Relaxed structures: Fddd SrN6(001) on Pnma Mg2SiO4(101)

2 cells of SrN6(001) on 1 of Mg2SiO4(101), with [100] along [010]; the film is strained by −2.7% and −3.4% in the plane and +6.6% along its normal. The learned potential PET-MAD placed the film on the substrate, for up to three pairs of terminations. DFT then relaxed up to 6 Å on each side of the interface, with the rest of the substrate held and the rest of the film rigid, and the same atoms of each slab alone.

The interface (40 Mg, 84 N, 80 O, 20 Si and 14 Sr atoms), relaxed in r2SCAN+rVV10:
238
Lattice="5.9408 0 0 0 11.1709 0 0 0 56" pbc="T T F"
Mg 2.534 1.664 6.58
O 3.185 3.461 6.638
Mg 3.251 6.967 6.561
O 0.024 3.227 6.711
O 4.549 8.262 6.756
O 1.623 7.895 7.161
O 4.216 1.319 7.533
Si 4.574 2.934 7.452
Mg 1.467 4.225 7.546
O 1.429 0.592 7.674
Mg 1.494 9.774 7.753
O 2.752 5.825 8.046
O 0.207 5.769 8.133
Si 4.504 8.799 8.247
Si 1.417 6.791 8.368
O 3.22 9.748 8.643
O 5.766 9.727 8.698
O 4.5 3.529 9.015
Si 1.438 1.347 9.113
O 1.53 2.997 9.082
Mg 4.413 0.203 9.25
Mg 4.482 5.638 9.257
O 4.452 7.685 9.483
O 1.478 7.472 9.846
O 0.123 1.092 10.033
O 2.729 1.023 10.067
Mg 3.014 3.098 10.459
Mg 5.939 3.15 10.467
Mg 2.986 8.727 10.5
Mg 5.919 8.719 10.525
O 3.169 5.181 10.963
O 5.756 5.186 10.991
O 4.45 10.006 11.122
O 1.484 9.77 11.467
Mg 1.492 6.163 11.619
Mg 1.485 0.614 11.719
O 1.485 2.756 11.887
O 4.456 3.189 11.921
Si 4.456 4.847 11.924
O 0.187 7.77 12.382
O 2.784 7.77 12.382
Si 4.456 10.727 12.553
Si 1.485 8.71 12.731
O 3.157 0.497 12.902
O 5.754 0.497 12.902
Si 1.485 3.419 13.36
O 1.485 5.077 13.363
O 4.456 5.51 13.398
Mg 4.456 2.102 13.639
Mg 4.456 7.653 13.565
O 4.456 9.668 13.829
O 1.485 9.418 14.183
O 0.187 3.086 14.306
O 2.784 3.086 14.306
Mg 0 5.139 14.788
Mg 2.97 5.139 14.788
Mg 0 10.724 14.788
Mg 2.97 10.724 14.788
O 3.157 7.191 15.27
O 5.754 7.191 15.27
O 4.456 0.859 15.392
O 1.485 0.609 15.747
Mg 1.485 8.175 15.937
Mg 1.485 2.624 16.011
O 1.485 4.767 16.178
O 4.456 5.2 16.213
Si 4.456 6.858 16.216
O 0.187 9.781 16.673
O 2.784 9.781 16.673
Si 4.456 1.567 16.845
Si 1.485 10.721 17.023
O 3.157 2.507 17.194
O 5.754 2.507 17.194
Si 1.485 5.43 17.652
O 1.485 7.088 17.655
O 4.456 7.521 17.689
Mg 4.456 4.113 17.93
Mg 4.456 9.664 17.857
O 4.456 0.508 18.121
O 1.485 0.258 18.475
O 0.187 5.097 18.598
O 2.784 5.097 18.598
Mg 0 1.564 19.08
Mg 2.97 1.564 19.08
Mg 0 7.149 19.08
Mg 2.97 7.149 19.08
O 3.157 9.202 19.561
O 5.754 9.202 19.561
O 4.456 2.87 19.684
O 1.485 2.62 20.039
Mg 1.485 10.186 20.229
Mg 1.485 4.635 20.303
O 1.485 6.778 20.47
O 4.456 7.211 20.505
Si 4.456 8.869 20.507
O 0.187 0.621 20.965
O 2.784 0.621 20.965
Si 4.456 3.578 21.136
Si 1.485 1.561 21.314
O 3.157 4.518 21.486
O 5.754 4.518 21.486
Si 1.485 7.441 21.944
O 1.485 9.099 21.946
O 4.454 9.518 21.978
Mg 4.455 0.501 22.111
Mg 4.462 6.136 22.244
O 4.456 2.528 22.417
O 1.485 2.286 22.757
O 0.2 7.106 22.912
O 2.781 7.106 22.889
Mg 0.014 3.591 23.374
Mg 2.965 3.6 23.368
Mg 2.958 9.148 23.376
Mg 0.019 9.166 23.377
O 3.129 0.025 23.789
O 5.738 0.044 23.76
O 4.482 4.848 24.076
O 1.486 4.635 24.418
Mg 1.473 0.973 24.504
Mg 1.528 6.673 24.655
Si 4.443 10.897 24.711
O 1.483 8.807 24.84
O 4.461 9.246 24.765
O 0.222 2.582 25.247
O 2.777 2.603 25.209
Si 4.454 5.569 25.541
Si 1.503 3.522 25.641
O 3.231 6.587 25.733
O 5.79 6.49 25.919
O 4.454 0.465 26.116
Mg 4.444 2.464 26.157
O 1.363 11.125 26.234
Si 1.52 9.503 26.326
Mg 4.405 8.193 26.428
O 4.554 4.439 26.775
O 1.518 4.029 27.169
O 2.767 9.049 27.253
O 0.135 9.17 27.254
Mg 5.728 11.155 27.433
Mg 0.254 5.456 27.585
N 4.048 1.883 28.225
N 1.904 6.555 28.528
N 3.069 6.718 28.48
N 4.233 6.819 28.488
N 3.219 1.11 28.598
Sr 3.286 4.131 28.86
N 2.452 0.368 29.025
Sr 1.392 9.039 29.376
N 5.706 11.143 29.611
N 5.899 4.513 29.853
N 0.693 3.659 30.225
N 5.235 0.699 30.409
N 1.452 2.847 30.578
N 5.032 8.433 30.903
N 4.127 9.164 31.053
N 4.761 1.424 31.187
N 3.213 5.394 31.215
N 3.219 9.886 31.184
N 2.473 6.306 31.287
N 1.738 7.212 31.361
Sr 2.437 0.917 32.322
Sr 5.406 6.329 32.369
N 2.754 3.22 33.832
N 3.882 3.53 33.842
N 4.998 3.852 33.835
N 5.724 8.806 33.832
N 0.912 9.116 33.842
N 2.028 9.437 33.835
N 4.234 0.448 34.112
N 5.382 0.742 34.096
N 0.574 1.047 34.099
N 1.264 6.034 34.112
N 2.411 6.327 34.096
N 3.545 6.632 34.099
Sr 0.909 3.54 35.504
Sr 3.879 9.125 35.504
N 3.529 0.454 36.905
N 2.401 0.753 36.947
N 1.276 1.061 36.928
N 0.559 6.04 36.905
N 5.372 6.338 36.947
N 4.246 6.646 36.928
N 3.883 3.522 37.142
N 0.913 9.107 37.142
N 4.991 3.2 37.156
N 2.753 3.823 37.187
N 2.02 8.786 37.156
N 5.723 9.408 37.187
Sr 5.374 0.736 38.601
Sr 2.404 6.322 38.601
N 5.724 3.22 40.022
N 0.912 3.53 40.032
N 2.028 3.852 40.024
N 2.754 8.806 40.022
N 3.882 9.116 40.032
N 4.998 9.437 40.024
N 1.264 0.448 40.301
N 2.411 0.742 40.286
N 3.545 1.047 40.288
N 4.234 6.034 40.301
N 5.382 6.327 40.286
N 0.574 6.632 40.288
Sr 3.879 3.54 41.694
Sr 0.909 9.125 41.694
N 0.559 0.454 43.095
N 5.372 0.753 43.137
N 4.246 1.061 43.118
N 3.529 6.04 43.095
N 2.401 6.338 43.137
N 1.276 6.646 43.118
N 2.02 3.2 43.346
N 0.913 3.522 43.331
N 4.991 8.786 43.346
N 3.883 9.107 43.331
N 5.723 3.823 43.377
N 2.753 9.408 43.377
Sr 2.403 0.695 44.817
Sr 5.373 6.281 44.817
N 5.375 0.7 46.191
N 0.235 1.552 46.177
N 1.605 5.433 46.167
N 2.405 6.285 46.191
N 3.205 7.137 46.177
N 4.576 11.018 46.167
N 3.085 2.656 46.448
N 3.897 3.497 46.441
N 0.114 8.242 46.448
N 0.927 9.082 46.441
N 4.707 4.339 46.48
N 1.736 9.925 46.48
Sr 0.934 3.487 47.801
Sr 3.905 9.072 47.801
N 2.438 0.692 49.306
N 1.794 1.668 49.295
N 0.114 5.302 49.332
N 5.409 6.277 49.306
N 4.764 7.254 49.295
N 3.084 10.887 49.332

The strained slab of Fddd SrN6(001) alone (84 N and 14 Sr atoms), relaxed in r2SCAN+rVV10:
98
Lattice="5.9408 0 0 0 11.1709 0 0 0 34.56" pbc="T T F"
N 2.31 0.968 6.646
N 2.976 1.929 6.612
N 0.007 7.511 6.613
N 1.643 0.007 6.662
N 4.587 5.609 6.67
N 5.268 6.56 6.651
Sr 3.86 3.713 8.097
Sr 0.898 9.294 8.095
N 0.089 4.538 9.443
N 3.063 10.121 9.45
N 1.711 2.85 9.464
N 0.9 3.693 9.47
N 4.686 8.434 9.461
N 3.874 9.277 9.472
N 5.358 0.902 9.732
N 4.569 1.767 9.725
N 2.388 6.486 9.74
N 1.601 7.353 9.729
N 0.204 0.036 9.765
N 3.172 5.618 9.776
Sr 2.397 0.9 11.078
Sr 5.368 6.486 11.078
N 2.74 3.367 12.529
N 3.869 3.677 12.539
N 4.985 3.998 12.531
N 5.711 8.953 12.529
N 0.899 9.263 12.539
N 2.015 9.584 12.531
N 4.221 0.595 12.808
N 5.368 0.889 12.793
N 0.561 1.194 12.796
N 1.25 6.181 12.808
N 2.398 6.474 12.793
N 3.531 6.779 12.796
Sr 0.896 3.687 14.201
Sr 3.866 9.272 14.201
N 3.516 0.601 15.602
N 2.388 0.9 15.644
N 1.262 1.207 15.625
N 0.545 6.187 15.602
N 5.358 6.485 15.644
N 4.233 6.793 15.625
N 3.87 3.669 15.838
N 0.899 9.254 15.838
N 4.977 3.347 15.853
N 2.74 3.969 15.884
N 2.007 8.933 15.853
N 5.71 9.555 15.884
Sr 5.361 0.883 17.298
Sr 2.39 6.468 17.298
N 5.711 3.367 18.719
N 0.899 3.677 18.729
N 2.015 3.998 18.721
N 2.74 8.953 18.719
N 3.869 9.263 18.729
N 4.985 9.584 18.721
N 1.25 0.595 18.998
N 2.398 0.889 18.983
N 3.531 1.194 18.985
N 4.221 6.181 18.998
N 5.368 6.474 18.983
N 0.561 6.779 18.985
Sr 3.866 3.687 20.39
Sr 0.896 9.272 20.39
N 0.545 0.601 21.792
N 5.358 0.9 21.833
N 4.233 1.207 21.815
N 3.516 6.187 21.792
N 2.388 6.485 21.833
N 1.262 6.793 21.815
N 2.007 3.347 22.043
N 0.899 3.669 22.028
N 4.977 8.933 22.043
N 3.87 9.254 22.028
N 5.71 3.969 22.074
N 2.74 9.555 22.074
Sr 2.389 0.842 23.514
Sr 5.36 6.428 23.514
N 5.362 0.847 24.888
N 0.222 1.699 24.874
N 1.592 5.579 24.864
N 2.392 6.432 24.888
N 3.192 7.284 24.874
N 4.562 11.165 24.864
N 3.071 2.803 25.145
N 3.884 3.644 25.137
N 0.101 8.389 25.145
N 0.913 9.229 25.137
N 4.693 4.486 25.177
N 1.723 10.071 25.177
Sr 0.921 3.633 26.498
Sr 3.891 9.219 26.498
N 2.425 0.839 28.003
N 1.78 1.815 27.991
N 0.1 5.449 28.029
N 5.395 6.424 28.003
N 4.751 7.401 27.991
N 3.071 11.034 28.029

The interface (40 Mg, 84 N, 80 O, 20 Si and 14 Sr atoms), relaxed in r2SCAN+rVV10:
238
Lattice="5.9408 0 0 0 11.1709 0 0 0 56" pbc="T T F"
Mg 2.534 1.664 6.601
Mg 3.251 6.967 6.581
O 0.024 3.227 6.731
O 3.185 3.461 6.658
O 4.549 8.262 6.777
O 1.623 7.895 7.181
Si 4.574 2.934 7.472
O 4.216 1.319 7.553
Mg 1.467 4.225 7.567
O 1.429 0.592 7.694
Mg 1.494 9.774 7.773
O 2.752 5.825 8.066
O 0.207 5.769 8.154
Si 4.504 8.799 8.267
Si 1.417 6.791 8.388
O 3.22 9.748 8.663
O 5.766 9.727 8.718
O 4.5 3.529 9.035
Si 1.438 1.347 9.133
O 1.53 2.997 9.102
Mg 4.413 0.203 9.27
Mg 4.482 5.638 9.277
O 4.452 7.685 9.503
O 1.478 7.472 9.866
O 2.729 1.023 10.087
O 0.123 1.092 10.054
Mg 3.014 3.098 10.479
Mg 5.939 3.15 10.487
Mg 2.986 8.727 10.52
Mg 5.919 8.719 10.545
O 3.169 5.181 10.983
O 5.756 5.186 11.011
O 4.45 10.006 11.142
O 1.484 9.77 11.487
Mg 1.492 6.163 11.639
Mg 1.485 0.614 11.739
O 1.485 2.756 11.907
O 4.456 3.189 11.941
Si 4.456 4.847 11.944
O 0.187 7.77 12.402
O 2.784 7.77 12.402
Si 4.456 10.727 12.573
Si 1.485 8.71 12.751
O 3.157 0.497 12.923
O 5.754 0.497 12.923
Si 1.485 3.419 13.38
O 1.485 5.077 13.383
O 4.456 5.51 13.418
Mg 4.456 7.653 13.585
Mg 4.456 2.102 13.659
O 4.456 9.668 13.849
O 1.485 9.418 14.204
O 0.187 3.086 14.326
O 2.784 3.086 14.326
Mg 0 5.139 14.808
Mg 2.97 5.139 14.808
Mg 0 10.724 14.808
Mg 2.97 10.724 14.808
O 3.157 7.191 15.29
O 5.754 7.191 15.29
O 4.456 0.859 15.412
O 1.485 0.609 15.767
Mg 1.485 2.624 16.031
Mg 1.485 8.175 15.957
O 1.485 4.767 16.198
O 4.456 5.2 16.233
Si 4.456 6.858 16.236
O 0.187 9.781 16.694
O 2.784 9.781 16.694
Si 4.456 1.567 16.865
Si 1.485 10.721 17.043
O 3.157 2.507 17.214
O 5.754 2.507 17.214
Si 1.485 5.43 17.672
O 1.485 7.088 17.675
O 4.456 7.521 17.709
Mg 4.456 9.664 17.877
Mg 4.456 4.113 17.95
O 4.456 0.508 18.141
O 1.485 0.258 18.495
O 0.187 5.097 18.618
O 2.784 5.097 18.618
Mg 0 1.564 19.1
Mg 2.97 1.564 19.1
Mg 0 7.149 19.1
Mg 2.97 7.149 19.1
O 3.157 9.202 19.582
O 5.754 9.202 19.582
O 4.456 2.87 19.704
O 1.485 2.62 20.059
Mg 1.485 10.186 20.249
Mg 1.485 4.635 20.323
O 1.485 6.778 20.49
O 4.456 7.211 20.525
Si 4.456 8.869 20.528
O 0.187 0.621 20.985
O 2.784 0.621 20.985
Si 4.456 3.578 21.157
Si 1.485 1.561 21.335
O 3.157 4.518 21.506
O 5.754 4.518 21.506
Si 1.485 7.441 21.964
O 1.485 9.099 21.966
O 4.455 9.513 22.002
Mg 4.45 0.501 22.119
Mg 4.466 6.136 22.272
O 4.467 2.526 22.432
O 1.497 2.286 22.773
O 0.199 7.111 22.932
O 2.783 7.107 22.907
Mg 0.045 3.605 23.384
Mg 2.99 3.6 23.383
Mg 2.95 9.128 23.397
Mg 0.009 9.17 23.418
O 3.069 0.002 23.772
O 5.683 0.068 23.794
O 4.511 4.835 24.108
O 1.524 4.648 24.398
Mg 1.458 0.99 24.517
Mg 1.533 6.655 24.69
Si 4.368 10.919 24.715
O 4.436 9.27 24.822
O 1.471 8.767 24.888
O 0.305 2.599 25.231
O 2.844 2.634 25.219
Si 1.573 3.562 25.648
Si 4.476 5.537 25.587
O 3.253 6.565 25.746
O 5.806 6.463 25.962
O 4.299 0.525 26.107
Mg 4.556 2.485 26.118
O 1.291 11.082 26.21
Si 1.503 9.48 26.366
Mg 4.372 8.144 26.468
O 4.583 4.387 26.812
O 1.613 4.107 27.152
O 2.749 9.073 27.313
O 0.1 9.159 27.314
Mg 5.592 11.079 27.284
Mg 0.283 5.439 27.662
N 5.758 1.797 28.195
N 0.988 1.746 28.413
N 3.091 6.635 28.49
N 4.256 6.729 28.461
N 2.116 1.637 28.638
N 1.922 6.552 28.553
Sr 3.461 3.814 28.973
Sr 1.304 8.984 29.453
N 5.906 4.668 29.872
N 0.653 3.868 30.429
N 0.224 0.138 30.695
N 5.321 0.95 30.828
N 4.939 8.441 30.8
N 4.103 9.257 30.822
N 3.26 10.071 30.817
N 4.497 1.771 30.951
N 1.339 3.116 30.981
N 3.209 5.42 31.131
N 2.474 6.325 31.241
N 1.746 7.236 31.357
Sr 2.36 0.929 32.261
Sr 5.38 6.366 32.327
N 2.73 3.271 33.765
N 3.859 3.581 33.775
N 4.975 3.902 33.767
N 5.701 8.857 33.765
N 0.888 9.167 33.775
N 2.005 9.488 33.767
N 4.211 0.499 34.044
N 5.358 0.793 34.029
N 0.551 1.098 34.031
N 1.24 6.085 34.044
N 2.388 6.378 34.029
N 3.521 6.683 34.031
Sr 0.886 3.591 35.436
Sr 3.856 9.176 35.436
N 3.506 0.505 36.838
N 0.535 6.091 36.838
N 2.378 0.804 36.879
N 1.252 1.111 36.861
N 5.348 6.389 36.879
N 4.223 6.697 36.861
N 4.967 3.251 37.089
N 3.86 3.573 37.074
N 2.73 3.873 37.12
N 1.997 8.837 37.089
N 0.889 9.158 37.074
N 5.7 9.459 37.12
Sr 5.351 0.787 38.534
Sr 2.38 6.372 38.534
N 5.701 3.271 39.955
N 0.888 3.581 39.965
N 2.005 3.902 39.957
N 2.73 8.857 39.955
N 3.859 9.167 39.965
N 4.975 9.488 39.957
N 1.24 0.499 40.234
N 2.388 0.793 40.219
N 3.521 1.098 40.221
N 4.211 6.085 40.234
N 5.358 6.378 40.219
N 0.551 6.683 40.221
Sr 3.856 3.591 41.626
Sr 0.886 9.176 41.626
N 0.535 0.505 43.028
N 3.506 6.091 43.028
N 5.348 0.804 43.069
N 4.223 1.111 43.05
N 2.378 6.389 43.069
N 1.252 6.697 43.05
N 1.997 3.251 43.278
N 0.889 3.573 43.264
N 5.7 3.873 43.309
N 4.967 8.837 43.278
N 3.86 9.158 43.264
N 2.73 9.459 43.309
Sr 2.378 0.754 44.746
Sr 5.349 6.34 44.746
N 5.349 0.76 46.193
N 0.24 1.579 46.172
N 1.547 5.526 46.175
N 2.379 6.345 46.193
N 3.211 7.165 46.172
N 4.517 11.111 46.175
N 3.059 2.709 46.36
N 3.866 3.554 46.355
N 4.67 4.402 46.383
N 0.089 8.295 46.36
N 0.895 9.14 46.355
N 1.7 9.987 46.383
Sr 0.898 3.549 47.735
Sr 3.869 9.135 47.735
N 5.013 3.274 49.397
N 3.874 3.535 49.384
N 2.736 3.798 49.377
N 2.043 8.86 49.397
N 0.904 9.12 49.384
N 5.706 9.383 49.377

The strained slab of Fddd SrN6(001) alone (84 N and 14 Sr atoms), relaxed in r2SCAN+rVV10:
98
Lattice="5.9408 0 0 0 11.1709 0 0 0 35.84" pbc="T T F"
N 5.713 3.449 7.087
N 0.897 3.769 7.115
N 2.022 4.09 7.136
N 5.008 9.125 7.06
N 2.772 8.459 7.249
N 3.89 8.794 7.157
Sr 3.872 3.677 8.714
Sr 0.905 9.146 8.714
N 1.71 2.782 10.091
N 0.905 3.631 10.119
N 0.101 4.481 10.123
N 4.685 8.374 10.148
N 3.876 9.217 10.124
N 3.067 10.063 10.076
N 0.251 0.018 10.245
N 5.359 0.84 10.253
N 4.526 1.662 10.282
N 3.216 5.602 10.341
N 2.387 6.427 10.345
N 1.559 7.252 10.377
Sr 2.385 0.831 11.698
Sr 5.355 6.415 11.728
N 2.725 3.291 13.168
N 3.854 3.601 13.178
N 4.97 3.923 13.17
N 5.695 8.877 13.168
N 0.883 9.187 13.178
N 1.999 9.508 13.17
N 4.206 0.519 13.447
N 5.353 0.813 13.432
N 0.546 1.118 13.434
N 1.235 6.104 13.447
N 2.383 6.398 13.432
N 3.516 6.703 13.434
Sr 0.88 3.611 14.839
Sr 3.851 9.196 14.839
N 3.5 0.525 16.241
N 0.53 6.111 16.241
N 2.373 0.824 16.282
N 1.247 1.131 16.263
N 5.343 6.409 16.282
N 4.218 6.717 16.263
N 4.962 3.271 16.491
N 3.854 3.593 16.477
N 2.724 3.893 16.522
N 1.992 8.857 16.491
N 0.884 9.178 16.477
N 5.695 9.479 16.522
Sr 5.346 0.807 17.936
Sr 2.375 6.392 17.936
N 5.695 3.291 19.358
N 0.883 3.601 19.367
N 1.999 3.923 19.36
N 2.725 8.877 19.358
N 3.854 9.187 19.367
N 4.97 9.508 19.36
N 1.235 0.519 19.637
N 2.383 0.813 19.621
N 3.516 1.118 19.624
N 4.206 6.104 19.637
N 5.353 6.398 19.621
N 0.546 6.703 19.624
Sr 3.851 3.611 21.029
Sr 0.88 9.196 21.029
N 0.53 0.525 22.43
N 3.5 6.111 22.43
N 5.343 0.824 22.472
N 4.218 1.131 22.453
N 2.373 6.409 22.472
N 1.247 6.717 22.453
N 1.992 3.271 22.681
N 0.884 3.593 22.667
N 5.695 3.893 22.712
N 4.962 8.857 22.681
N 3.854 9.178 22.667
N 2.724 9.479 22.712
Sr 2.373 0.774 24.149
Sr 5.344 6.36 24.149
N 5.344 0.78 25.596
N 0.235 1.599 25.575
N 1.542 5.546 25.578
N 2.374 6.365 25.596
N 3.205 7.184 25.575
N 4.512 11.131 25.578
N 3.054 2.729 25.763
N 3.86 3.574 25.758
N 4.665 4.422 25.786
N 0.084 8.315 25.763
N 0.89 9.16 25.758
N 1.694 10.007 25.786
Sr 0.893 3.569 27.137
Sr 3.864 9.155 27.137
N 5.008 3.294 28.799
N 3.869 3.555 28.787
N 2.731 3.818 28.78
N 2.038 8.88 28.799
N 0.899 9.14 28.787
N 5.701 9.403 28.78
